Relaxed crystal structures

Hf3B8 (Fmmm), relaxed in r2SCAN:
{"group": "Fmmm", "cell": {"a": 6.196, "b": 10.705, "c": 6.962}, "sites": [["Hf", "4b", 0, 0, 0.5], ["Hf", "8e", 0.25, 0.25, 0], ["B", "16m", 0, 0.1663, 0.2507], ["B", "16k", 0.25, 0.0819, 0.25]]}
